Relaxed crystal structures

Pd2HgPb (Fm-3m), relaxed in r2SCAN+rVV10:
{"group": "Fm-3m", "cell": {"a": 6.658}, "sites": [["Pb", "4a", 0, 0, 0], ["Hg", "4b", 0.5, 0.5, 0.5], ["Pd", "8c", 0.25, 0.25, 0.25]]}

Pd2CdPb (Fm-3m), relaxed in r2SCAN+rVV10:
{"group": "Fm-3m", "cell": {"a": 6.623}, "sites": [["Pb", "4a", 0, 0, 0], ["Cd", "4b", 0.5, 0.5, 0.5], ["Pd", "8c", 0.25, 0.25, 0.25]]}

NaPd2Pb (Fm-3m), relaxed in r2SCAN+rVV10:
{"group": "Fm-3m", "cell": {"a": 6.587}, "sites": [["Pb", "4a", 0, 0, 0], ["Na", "4b", 0.5, 0.5, 0.5], ["Pd", "8c", 0.25, 0.25, 0.25]]}

PbF3 (Fm-3m), relaxed in r2SCAN+rVV10:
{"group": "Fm-3m", "cell": {"a": 5.702}, "sites": [["Pb", "4a", 0, 0, 0], ["F", "4b", 0.5, 0.5, 0.5], ["F", "8c", 0.25, 0.25, 0.25]]}

Au2AgPb (Fm-3m), relaxed in r2SCAN+rVV10:
{"group": "Fm-3m", "cell": {"a": 6.836}, "sites": [["Pb", "4a", 0, 0, 0], ["Ag", "4b", 0.5, 0.5, 0.5], ["Au", "8c", 0.25, 0.25, 0.25]]}

Ni2CdPb (Fm-3m), relaxed in r2SCAN+rVV10:
{"group": "Fm-3m", "cell": {"a": 6.292}, "sites": [["Pb", "4a", 0, 0, 0], ["Cd", "4b", 0.5, 0.5, 0.5], ["Ni", "8c", 0.25, 0.25, 0.25]]}
